Relaxed structures: P63/mmc Tc(0001) on P63/mmc Mo2GaC(0001)

4 cells of Tc(0001) on 3 of Mo2GaC(0001), with [2-1-10] along [1-100]; the film is strained by −3.5% and −3.5% in the plane and +2.4% along its normal. The learned potential PET-MAD placed the film on the substrate, for up to three pairs of terminations. DFT then relaxed up to 6 Å on each side of the interface, with the rest of the substrate held and the rest of the film rigid, and the same atoms of each slab alone.

The interface (C6Ga6Mo12Tc24), relaxed in r2SCAN+rVV10:
48
Lattice="0 5.276 0 -4.5692 -2.638 0 0 0 38.4" pbc="T T F"
Ga -4.566 -0.876 6.991
Ga -1.52 -0.876 6.991
Ga -3.043 1.762 6.991
Mo -3.044 -1.752 9.078
Mo -4.567 0.886 9.078
Mo -1.521 0.886 9.078
C -3.046 0.005 10.241
C 0 0.005 10.241
C -1.523 2.643 10.241
Mo -4.567 -0.875 11.423
Mo -1.521 -0.875 11.423
Mo -3.044 1.764 11.423
Ga -3.046 -1.759 13.52
Ga -1.523 0.879 13.52
Ga 0 3.517 13.52
Mo -3.047 1.777 15.614
Mo -0.006 1.761 15.61
Mo -1.512 4.397 15.612
C -3.042 0.008 16.711
C -4.563 2.64 16.826
C -1.519 2.645 16.847
Mo -3.052 -1.691 17.976
Mo -4.505 0.85 17.977
Mo -1.555 0.85 17.974
Tc -3.007 0.015 20.311
Tc -0.626 1.412 20.279
Tc -2.999 2.53 20.305
Tc -0.826 4.017 20.345
Tc -3.747 -1.314 22.496
Tc -1.486 0.063 22.503
Tc -3.798 1.327 22.501
Tc -1.494 2.664 22.485
Tc -3.011 0.018 24.809
Tc -0.726 1.338 24.809
Tc -3.008 2.655 24.796
Tc -0.727 3.975 24.785
Tc -3.77 -1.299 26.98
Tc -1.486 0.02 26.98
Tc -3.77 1.339 26.98
Tc -1.486 2.658 26.98
Tc -3.007 0.019 29.227
Tc -0.722 1.338 29.227
Tc -3.007 2.657 29.227
Tc -0.722 3.976 29.227
Tc -3.772 -1.302 31.405
Tc -1.488 0.017 31.405
Tc -3.772 1.336 31.405
Tc -1.488 2.655 31.405

The strained slab of P63/mmc Tc(0001) alone (Tc24), relaxed in r2SCAN+rVV10:
24
Lattice="0 5.276 0 -4.5692 -2.638 0 0 0 25.6" pbc="T T F"
Tc -2.742 0.164 7.315
Tc -0.457 1.483 7.315
Tc -2.742 2.802 7.315
Tc -0.457 4.121 7.315
Tc -3.505 -1.159 9.393
Tc -1.221 0.16 9.393
Tc -3.505 1.479 9.393
Tc -1.221 2.798 9.393
Tc -2.74 0.166 11.746
Tc -0.456 1.485 11.746
Tc -2.74 2.804 11.746
Tc -0.456 4.123 11.746
Tc -3.504 -1.157 13.906
Tc -1.22 0.162 13.906
Tc -3.504 1.481 13.906
Tc -1.22 2.8 13.906
Tc -2.741 0.161 16.153
Tc -0.456 1.48 16.153
Tc -2.741 2.799 16.153
Tc -0.456 4.118 16.153
Tc -3.506 -1.16 18.331
Tc -1.222 0.159 18.331
Tc -3.506 1.478 18.331
Tc -1.222 2.797 18.331
